Relaxed surfaces of Ti6N5 (C2/m)

Miller indices refer to the conventional cell with roughly a = 5.2 Å, b = 9.0 Å, c = 5.2 Å, beta = 109.7°. A slab's termination, or an adsorbate's site, needn't be the most stable one. Unless it was free, the lattice is the bulk crystal's, which may come from another functional.

A (021) slab (15 N and 18 Ti atoms), relaxed in RPBE:
33
Lattice="5.239 0 0 0.8678 6.6977 0 0 0 24.0588" pbc="T T F"
Ti 2.393 2.245 7.52
N 1.606 0.484 7.591
Ti 1.705 5.365 8.033
N 0.866 3.31 8.06
Ti 5.191 1.386 8.422
N 5.267 6.126 8.686
Ti 4.487 4.148 8.975
N 3.468 2.264 9.233
Ti 2.738 0.272 9.461
N 2.618 5.117 9.793
Ti 1.787 3.233 10.064
Ti 0.823 5.949 10.725
N 5.231 4.079 10.93
Ti 4.262 2.205 11.224
N 3.495 0.228 11.461
Ti 3.44 5.044 11.647
N 2.619 3.061 12.029
Ti 1.799 1.078 12.412
N 1.744 5.894 12.597
Ti 0.976 3.917 12.834
N 5.247 2.043 13.129
Ti 4.416 0.173 13.334
Ti 3.451 2.889 13.995
N 2.621 1.006 14.266
Ti 2.501 5.85 14.598
N 1.771 3.858 14.825
Ti 0.752 1.975 15.084
N 6.079 6.694 15.373
Ti 5.287 4.736 15.636
Ti 3.534 0.757 16.026
N 4.373 2.812 15.999
Ti 2.846 3.877 16.539
N 3.633 5.638 16.468

A (021) slab with CO added as an adsorbate (1 C, 15 N, 1 O and 18 Ti atoms), relaxed in RPBE with the first 21 atoms held:
35
Lattice="5.239 0 0 0.8678 6.6977 0 0 0 24.0588" pbc="T T F"
N 1.606 0.484 6.341
Ti 2.393 2.245 6.27
N 0.866 3.31 6.81
Ti 1.705 5.365 6.783
Ti 5.191 1.386 7.172
N 5.267 6.126 7.436
Ti 4.487 4.148 7.725
N 3.468 2.264 7.983
Ti 2.738 0.272 8.211
N 2.618 5.117 8.543
Ti 1.787 3.233 8.814
Ti 0.823 5.949 9.475
N 5.231 4.079 9.68
Ti 4.262 2.205 9.974
N 3.495 0.228 10.211
Ti 3.44 5.044 10.397
N 2.619 3.061 10.779
Ti 1.799 1.078 11.162
N 1.744 5.894 11.347
Ti 0.976 3.917 11.584
N 5.247 2.043 11.879
Ti 4.444 0.206 12.099
Ti 3.463 2.862 12.699
N 2.641 0.989 13.039
Ti 2.492 5.841 13.346
N 1.807 3.862 13.594
Ti 0.944 1.956 14.116
N 6.058 6.659 14.117
Ti 5.261 4.771 14.285
N 4.41 2.885 14.615
Ti 3.475 0.751 14.883
N 3.631 5.586 15.184
Ti 2.902 3.711 15.36
C 1.806 1.9 15.844
O 2.795 1.986 16.7

A (021) slab with CO added as an adsorbate (1 C, 15 N, 1 O and 18 Ti atoms), relaxed in RPBE with the first 21 atoms held:
35
Lattice="5.239 0 0 0.8678 6.6977 0 0 0 24.0588" pbc="T T F"
N 1.606 0.484 6.341
Ti 2.393 2.245 6.27
N 0.866 3.31 6.81
Ti 1.705 5.365 6.783
Ti 5.191 1.386 7.172
N 5.267 6.126 7.436
Ti 4.487 4.148 7.725
N 3.468 2.264 7.983
Ti 2.738 0.272 8.211
N 2.618 5.117 8.543
Ti 1.787 3.233 8.814
Ti 0.823 5.949 9.475
N 5.231 4.079 9.68
Ti 4.262 2.205 9.974
N 3.495 0.228 10.211
Ti 3.44 5.044 10.397
N 2.619 3.061 10.779
Ti 1.799 1.078 11.162
N 1.744 5.894 11.347
Ti 0.976 3.917 11.584
N 5.247 2.043 11.879
Ti 4.422 0.177 12.067
Ti 3.464 2.877 12.759
N 2.628 0.988 13.013
Ti 2.486 5.832 13.371
N 1.804 3.854 13.576
Ti 0.775 1.976 13.802
N 6.074 6.672 14.099
Ti 5.391 4.64 14.611
Ti 3.559 0.742 14.744
N 4.328 2.729 14.731
N 3.604 5.642 15.117
Ti 2.819 3.906 15.447
C 0.921 4.214 16.43
O 1.799 4 17.284

A (021) slab with CO added as an adsorbate (1 C, 15 N, 1 O and 18 Ti atoms), relaxed in RPBE with the first 21 atoms held:
35
Lattice="5.239 0 0 0.8678 6.6977 0 0 0 24.0588" pbc="T T F"
N 1.606 0.484 6.341
Ti 2.393 2.245 6.27
N 0.866 3.31 6.81
Ti 1.705 5.365 6.783
Ti 5.191 1.386 7.172
N 5.267 6.126 7.436
Ti 4.487 4.148 7.725
N 3.468 2.264 7.983
Ti 2.738 0.272 8.211
N 2.618 5.117 8.543
Ti 1.787 3.233 8.814
Ti 0.823 5.949 9.475
N 5.231 4.079 9.68
Ti 4.262 2.205 9.974
N 3.495 0.228 10.211
Ti 3.44 5.044 10.397
N 2.619 3.061 10.779
Ti 1.799 1.078 11.162
N 1.744 5.894 11.347
Ti 0.976 3.917 11.584
N 5.247 2.043 11.879
Ti 4.421 0.172 12.08
Ti 3.454 2.884 12.757
N 2.63 0.997 13.019
Ti 2.5 5.849 13.358
N 1.782 3.859 13.56
Ti 0.771 1.982 13.813
N 6.087 6.683 14.117
Ti 5.357 4.69 14.486
N 4.364 2.782 14.727
Ti 3.556 0.751 14.766
N 3.636 5.641 15.167
Ti 2.811 3.874 15.353
C 1.216 3.738 16.678
O 5.635 3.66 17.526
